Relaxed structures: C2/m TaSb2(10-1) on Fm-3m Rb2TeCl6(111)

4 cells of TaSb2(10-1) on 3 of Rb2TeCl6(111), with [010] along [10-1]; the film is strained by −0.6% and −2.3% in the plane and +1.1% along its normal. The learned potential PET-MAD placed the film on the substrate, for up to three pairs of terminations. DFT then relaxed up to 6 Å on each side of the interface, with the rest of the substrate held and the rest of the film rigid, and the same atoms of each slab alone.

The interface (72 Cl, 24 Rb, 48 Sb, 24 Ta and 12 Te atoms), relaxed in r2SCAN+rVV10:
180
Lattice="7.1728 0 0 -3.5864 18.6354 0 0 0 48" pbc="T T F"
Cl 3.591 4.108 6.644
Cl 0.005 10.32 6.644
Cl 3.591 16.532 6.644
Cl 1.83 1.064 6.653
Cl 5.35 1.055 6.659
Cl 1.764 7.267 6.659
Cl 5.416 7.276 6.653
Cl -1.823 13.479 6.659
Cl 1.83 13.488 6.653
Rb 0.005 4.142 6.924
Rb 3.591 10.353 6.924
Rb 0.005 16.565 6.924
Te 0.007 0.001 8.062
Te 3.593 6.212 8.062
Te 0.007 12.424 8.062
Cl 0.004 2.054 9.594
Rb 3.587 2.071 9.638
Cl 1.812 5.183 9.593
Cl 5.373 5.184 9.595
Rb 0.001 8.282 9.638
Cl 3.59 8.266 9.594
Cl -1.775 11.395 9.593
Cl 1.786 11.396 9.595
Cl 0.004 14.478 9.594
Rb 3.587 14.494 9.638
Cl -1.8 17.608 9.595
Cl 1.812 17.607 9.593
Rb 0 0 12.538
Cl 1.79 3.108 12.535
Cl 5.383 3.108 12.535
Cl 0 6.208 12.535
Rb 3.586 6.212 12.538
Cl 1.796 9.319 12.535
Cl 5.376 9.319 12.535
Rb 0 12.424 12.538
Cl 3.586 12.42 12.535
Cl -1.79 15.531 12.535
Cl 1.79 15.531 12.535
Cl 0 18.632 12.535
Te 3.586 2.071 14.002
Te 0 8.282 14.002
Te 3.586 14.494 14.002
Cl 1.79 1.034 15.469
Cl 5.383 1.034 15.469
Rb 0 4.141 15.466
Cl 3.586 4.145 15.469
Cl 1.796 7.245 15.469
Cl 5.376 7.245 15.469
Cl 0 10.357 15.469
Rb 3.586 10.353 15.466
Cl -1.79 13.457 15.469
Cl 1.79 13.457 15.469
Rb 0 16.565 15.466
Cl 3.586 16.569 15.469
Cl 0 2.067 18.392
Rb 3.586 2.071 18.394
Cl 1.796 5.178 18.392
Cl 5.376 5.178 18.392
Rb 0 8.282 18.394
Cl 3.586 8.279 18.392
Cl -1.79 11.39 18.392
Cl 1.79 11.39 18.392
Cl 0 14.491 18.392
Rb 3.586 14.494 18.394
Cl -1.796 17.602 18.392
Cl 1.796 17.602 18.392
Te 0 4.141 19.858
Te 3.586 10.353 19.858
Te 0 16.565 19.858
Rb 0 0 21.323
Cl 3.586 0.004 21.325
Cl 1.796 3.104 21.325
Cl 5.376 3.104 21.325
Cl 0 6.215 21.325
Rb 3.586 6.212 21.323
Cl -1.79 9.316 21.325
Cl 1.79 9.316 21.325
Rb 0 12.424 21.323
Cl 3.586 12.427 21.325
Cl -1.796 15.528 21.325
Cl 1.796 15.528 21.325
Cl 1.787 1.022 24.241
Cl 5.389 1.023 24.242
Rb 0.003 4.111 24.247
Cl 1.805 7.17 24.194
Cl 5.376 7.167 24.195
Cl 0.001 10.365 24.208
Rb 3.589 10.378 24.194
Cl 1.791 13.451 24.249
Rb 0.002 16.567 24.238
Cl 3.588 4.105 24.289
Cl -1.786 13.451 24.252
Cl 3.587 16.561 24.256
Te 3.59 6.196 25.741
Te 0.002 0 25.759
Te 0.003 12.415 25.764
Rb 0.004 8.327 26.796
Rb 3.589 14.443 26.928
Rb 3.588 2.046 26.978
Cl 3.592 8.406 26.998
Cl 0.004 2.098 27.178
Cl 1.764 5.2 27.21
Cl 5.414 5.197 27.21
Cl -1.816 11.375 27.186
Cl 1.825 11.374 27.182
Cl 0.005 14.518 27.176
Cl -1.739 17.602 27.17
Cl 1.744 17.604 27.173
Sb 0.008 7.034 30.298
Sb 3.594 7.033 30.308
Sb 0.007 16.364 30.289
Sb 3.594 16.372 30.291
Sb 0.008 3.243 30.731
Sb 3.594 3.224 30.709
Sb 0.008 12.561 30.718
Sb 3.594 12.57 30.733
Ta 1.801 5.19 31.647
Ta 5.389 5.19 31.647
Ta -1.778 14.52 31.651
Ta 1.795 14.52 31.651
Ta 1.804 8.169 32.219
Ta 5.382 8.169 32.219
Ta -1.785 17.486 32.215
Ta 1.798 17.486 32.215
Sb 0.01 1.061 32.575
Sb 3.597 1.067 32.576
Sb 0.01 10.38 32.565
Sb 3.597 10.383 32.574
Sb 0.008 6.377 33.555
Sb 3.594 6.375 33.554
Sb 0.008 15.7 33.558
Sb 3.594 15.697 33.554
Sb 1.8 3.748 34.155
Sb 5.389 3.748 34.155
Sb -1.783 13.066 34.152
Sb 1.8 13.066 34.152
Sb 1.799 9.131 34.888
Sb 5.389 9.131 34.888
Sb -1.786 18.448 34.887
Sb 1.802 18.448 34.887
Ta 0.009 1.916 35.444
Ta 3.595 1.916 35.442
Ta 0.009 11.233 35.443
Ta 3.595 11.235 35.442
Ta 0.007 4.931 36.107
Ta 3.594 4.931 36.107
Ta 0.007 14.248 36.107
Ta 3.594 14.248 36.107
Sb 1.802 7.002 36.721
Sb 5.388 7.002 36.721
Sb -1.785 16.32 36.721
Sb 1.802 16.32 36.721
Sb 1.801 3.132 37.442
Sb 5.388 3.132 37.442
Sb -1.785 12.449 37.442
Sb 1.801 12.449 37.442
Sb 0.006 0.485 38.014
Sb 3.593 0.485 38.014
Sb 0.007 9.803 38.014
Sb 3.593 9.803 38.014
Sb 0.006 5.816 39.048
Sb 3.592 5.816 39.048
Sb 0.006 15.133 39.048
Sb 3.592 15.133 39.048
Ta 1.799 8.067 39.356
Ta 5.385 8.067 39.356
Ta -1.788 17.385 39.356
Ta 1.799 17.385 39.356
Ta 1.8 1.681 39.901
Ta 5.386 1.681 39.901
Ta -1.786 10.999 39.901
Ta 1.8 10.999 39.901
Sb 0.005 3.647 40.9
Sb 3.592 3.647 40.9
Sb 0.005 12.964 40.9
Sb 3.592 12.964 40.9
Sb 0.001 9.162 41.39
Sb 3.588 9.162 41.39
Sb 0.001 18.48 41.39
Sb 3.587 18.48 41.39

The strained slab of C2/m TaSb2(10-1) alone (48 Sb and 24 Ta atoms), relaxed in r2SCAN+rVV10:
72
Lattice="7.1728 0 0 -3.5864 18.6354 0 0 0 25.6" pbc="T T F"
Sb 0.009 7.062 7.279
Sb 3.595 7.062 7.279
Sb 0.009 16.38 7.279
Sb 3.596 16.38 7.279
Sb 0.009 3.262 7.736
Sb 3.595 3.262 7.736
Sb 0.009 12.579 7.736
Sb 3.595 12.579 7.736
Ta 1.803 5.223 8.648
Ta 5.39 5.223 8.648
Ta -1.783 14.541 8.648
Ta 1.803 14.541 8.648
Ta 1.801 8.19 9.209
Ta 5.388 8.19 9.209
Ta -1.785 17.508 9.209
Ta 1.801 17.508 9.209
Sb 0.012 1.085 9.582
Sb 3.599 1.085 9.582
Sb 0.012 10.402 9.582
Sb 3.599 10.402 9.582
Sb 0.009 6.403 10.557
Sb 3.596 6.403 10.557
Sb 0.009 15.721 10.557
Sb 3.596 15.721 10.557
Sb 1.805 3.776 11.159
Sb 5.391 3.776 11.159
Sb -1.782 13.094 11.159
Sb 1.805 13.094 11.159
Sb 1.804 9.155 11.889
Sb 5.39 9.155 11.889
Sb -1.783 18.472 11.889
Sb 1.804 18.472 11.889
Ta 0.012 1.942 12.447
Ta 3.599 1.942 12.447
Ta 0.012 11.26 12.447
Ta 3.599 11.26 12.447
Ta 0.011 4.958 13.111
Ta 3.597 4.958 13.111
Ta 0.011 14.276 13.111
Ta 3.597 14.276 13.111
Sb 1.805 7.03 13.725
Sb 5.391 7.03 13.725
Sb -1.781 16.347 13.725
Sb 1.805 16.347 13.725
Sb 1.804 3.159 14.446
Sb 5.391 3.159 14.446
Sb -1.782 12.477 14.446
Sb 1.805 12.477 14.446
Sb 0.01 0.513 15.019
Sb 3.596 0.513 15.019
Sb 0.01 9.83 15.019
Sb 3.596 9.83 15.019
Sb 0.009 5.843 16.053
Sb 3.596 5.843 16.053
Sb 0.009 15.161 16.053
Sb 3.596 15.161 16.053
Ta 1.802 8.095 16.36
Ta 5.388 8.095 16.36
Ta -1.784 17.413 16.36
Ta 1.802 17.413 16.36
Ta 1.803 1.709 16.905
Ta 5.39 1.709 16.905
Ta -1.783 11.027 16.905
Ta 1.803 11.027 16.905
Sb 0.009 3.674 17.904
Sb 3.595 3.674 17.904
Sb 0.009 12.992 17.904
Sb 3.595 12.992 17.904
Sb 0.004 9.19 18.394
Sb 3.591 9.19 18.394
Sb 0.004 18.507 18.394
Sb 3.591 18.507 18.394
